Relaxed structures from a DFT study of BCl3 adsorbed on TiN(111), with a full layer of NH in the places of the next N

They can include metastable forms and reference structures, such as a clean host or a free molecule. Learned potentials proposed many of the starting structures, and made any amorphous part.

A slab (BCl3H12N48O12Ti48), relaxed in rev-vdW-DF2 with the first 48 atoms held:
124
Lattice="10.362 0 0 -5.181 8.9737 0 0 0 31.0434" pbc="T T F"
O 1.727 0 5.007
O 6.908 0 5.007
O -0.863 1.496 5.007
O 4.317 1.496 5.007
O 1.727 2.991 5.007
O 6.908 2.991 5.007
O -0.863 4.487 5.007
O 4.317 4.487 5.007
O -3.454 5.982 5.007
O 1.727 5.982 5.007
O -0.863 7.479 5.007
O 4.317 7.479 5.007
Ti 3.454 0 5.958
Ti 8.635 0 5.958
Ti 0.863 1.496 5.958
Ti 6.045 1.496 5.958
Ti -1.727 2.991 5.958
Ti 3.454 2.991 5.958
Ti 0.863 4.487 5.958
Ti 6.045 4.487 5.958
Ti -1.727 5.982 5.958
Ti 3.454 5.982 5.958
Ti -4.317 7.479 5.958
Ti 0.863 7.479 5.958
N 0 0 7.18
N 5.181 0 7.18
N 2.591 1.496 7.18
N 7.772 1.496 7.18
N 0 2.991 7.18
N 5.181 2.991 7.18
N -2.591 4.487 7.18
N 2.591 4.487 7.18
N 0 5.982 7.18
N 5.181 5.982 7.18
N -2.591 7.479 7.18
N 2.591 7.479 7.18
Ti 1.727 0 8.401
Ti 6.908 0 8.401
Ti -0.863 1.496 8.401
Ti 4.317 1.496 8.401
Ti 1.727 2.991 8.401
Ti 6.908 2.991 8.401
Ti -0.863 4.487 8.401
Ti 4.317 4.487 8.401
Ti -3.454 5.982 8.401
Ti 1.727 5.982 8.401
Ti -0.863 7.479 8.401
Ti 4.317 7.479 8.401
N 8.64 0.001 9.624
N 0.861 1.5 9.624
N 6.047 1.495 9.622
N -1.728 2.997 9.625
N 3.452 2.99 9.623
N 0.86 4.491 9.625
N 6.042 4.482 9.624
N -1.729 5.986 9.625
N 3.456 5.982 9.623
N -4.315 7.478 9.625
N 0.87 7.478 9.622
N -1.727 8.972 9.624
Ti 2.586 1.49 10.847
Ti 7.774 1.5 10.842
Ti -0.001 2.997 10.849
Ti 2.59 4.487 10.842
Ti -2.592 7.483 10.849
Ti 0.003 8.97 10.845
Ti 0.011 0 10.855
Ti 5.177 2.98 10.851
Ti -2.592 4.501 10.855
Ti -0.01 5.993 10.856
Ti 5.187 5.984 10.851
Ti 2.602 7.477 10.85
N 6.912 0.002 12.062
N -0.863 1.498 12.064
N 4.323 1.492 12.063
N 1.726 2.992 12.064
N 6.91 2.991 12.063
N -0.872 4.506 12.077
N 4.314 4.484 12.061
N -3.45 5.995 12.076
N 1.727 5.981 12.063
N -0.868 7.479 12.068
N 4.322 7.475 12.071
N -3.447 8.963 12.078
Ti 3.518 0.042 13.251
Ti 8.648 0.004 13.304
Ti 0.865 1.5 13.292
Ti 6.059 1.497 13.318
Ti -1.726 3.005 13.309
Ti 3.45 2.99 13.303
Ti 0.857 4.5 13.312
Ti 6.041 4.479 13.284
Ti -1.729 5.991 13.323
Ti 3.454 5.977 13.313
Ti 5.999 7.449 13.3
Ti 0.876 7.485 13.289
N -2.591 4.487 14.349
N 5.198 0.009 14.361
N 10.358 0.004 14.363
N 2.592 1.486 14.37
N 7.779 1.5 14.38
N 0.002 2.99 14.374
N 5.182 2.993 14.374
N 2.586 4.48 14.38
N 0.003 5.985 14.352
N 5.158 5.965 14.361
N 2.589 7.478 14.373
N -2.651 7.479 14.741
H -2.968 8.481 14.766
H 2.583 1.484 15.398
H 7.784 1.482 15.404
H 0.005 2.97 15.399
H 5.18 3.002 15.399
H 2.587 4.475 15.405
H 7.705 4.546 15.376
H 5.287 5.949 15.383
H -0.048 6.086 15.377
H 2.574 7.477 15.398
H -0.064 8.862 15.38
H -5.123 8.967 15.391
B -2.59 7.338 16.278
Cl 6.928 5.823 17.03
Cl -0.844 7.358 17.037
Cl -3.468 8.839 17.098

A slab (BCl3H12N48O12Ti48), relaxed in vdW-DF2 with the first 48 atoms held:
124
Lattice="10.6041 0 0 -5.3021 9.1834 0 0 0 31.7688" pbc="T T F"
O 1.768 0 5.124
O 7.069 0 5.124
O -0.883 1.531 5.124
O 4.418 1.531 5.124
O 1.768 3.061 5.124
O 7.069 3.061 5.124
O -0.883 4.592 5.124
O 4.418 4.592 5.124
O -3.535 6.122 5.124
O 1.768 6.122 5.124
O -0.883 7.653 5.124
O 4.418 7.653 5.124
Ti 3.534 0 6.098
Ti 8.837 0 6.098
Ti 0.883 1.531 6.098
Ti 6.186 1.531 6.098
Ti -1.768 3.061 6.098
Ti 3.534 3.061 6.098
Ti 0.883 4.592 6.098
Ti 6.186 4.592 6.098
Ti -1.768 6.122 6.098
Ti 3.534 6.122 6.098
Ti -4.418 7.653 6.098
Ti 0.883 7.653 6.098
N 0 0 7.348
N 5.302 0 7.348
N 2.651 1.531 7.348
N 7.953 1.531 7.348
N 0 3.061 7.348
N 5.302 3.061 7.348
N -2.651 4.592 7.348
N 2.651 4.592 7.348
N 0 6.122 7.348
N 5.302 6.122 7.348
N -2.651 7.653 7.348
N 2.651 7.653 7.348
Ti 1.768 0 8.597
Ti 7.069 0 8.597
Ti -0.883 1.531 8.597
Ti 4.418 1.531 8.597
Ti 1.768 3.061 8.597
Ti 7.069 3.061 8.597
Ti -0.883 4.592 8.597
Ti 4.418 4.592 8.597
Ti -3.535 6.122 8.597
Ti 1.768 6.122 8.597
Ti -0.883 7.653 8.597
Ti 4.418 7.653 8.597
N 0.879 1.534 9.846
N 6.19 1.53 9.843
N -1.768 3.066 9.85
N 3.533 3.063 9.843
N 3.537 6.123 9.848
N 0.89 7.65 9.845
N -1.769 9.18 9.848
N 8.842 0 9.85
N 0.88 4.597 9.85
N 6.183 4.587 9.851
N -1.77 6.125 9.851
N -4.416 7.652 9.851
Ti 2.637 1.534 11.082
Ti 7.952 1.537 11.093
Ti 5.291 3.04 11.105
Ti -0.001 3.062 11.1
Ti -2.648 4.605 11.111
Ti 2.655 4.592 11.091
Ti -0.016 6.136 11.121
Ti 5.307 6.129 11.11
Ti 2.657 7.65 11.101
Ti -2.656 7.653 11.105
Ti -5.284 9.179 11.118
Ti 0.013 9.174 11.082
N 7.071 0.001 12.342
N -0.881 1.53 12.341
N 4.425 1.533 12.326
N 1.768 3.059 12.342
N 7.071 3.057 12.341
N 4.413 4.588 12.338
N 1.764 6.122 12.341
N -0.89 4.607 12.357
N -3.528 6.142 12.37
N -0.892 7.655 12.351
N 4.425 7.651 12.355
N -3.526 9.172 12.358
Ti 3.613 0.088 13.487
Ti 0.898 1.53 13.619
Ti 6.218 1.537 13.645
Ti -1.757 3.071 13.621
Ti 3.525 3.08 13.629
Ti 0.869 4.609 13.621
Ti 6.179 4.575 13.585
Ti 3.527 6.123 13.622
Ti 0.886 7.669 13.619
Ti 3.557 9.182 13.615
Ti -1.777 6.116 13.667
Ti 6.147 7.613 13.669
N -0.005 0.009 14.676
N 5.306 0.01 14.669
N 2.661 1.519 14.676
N 7.962 1.533 14.696
N 0.006 3.057 14.686
N 5.302 3.059 14.687
N 2.645 4.587 14.695
N 7.952 4.575 14.663
N 0.007 6.128 14.672
N 5.267 6.093 14.674
N 2.647 7.654 14.685
N -2.782 7.551 15.134
H -2.665 8.578 15.177
H 0.073 0.005 15.697
H 2.661 1.51 15.698
H 7.979 1.512 15.715
H 0.012 3.043 15.706
H 5.3 3.072 15.707
H 2.633 4.588 15.715
H 7.885 4.594 15.683
H 5.346 6.049 15.692
H -0.036 6.21 15.692
H 2.637 7.656 15.706
H -0.081 9.121 15.686
B -2.769 7.398 16.682
Cl 6.995 5.863 17.417
Cl -0.987 7.448 17.442
Cl -3.662 8.93 17.501
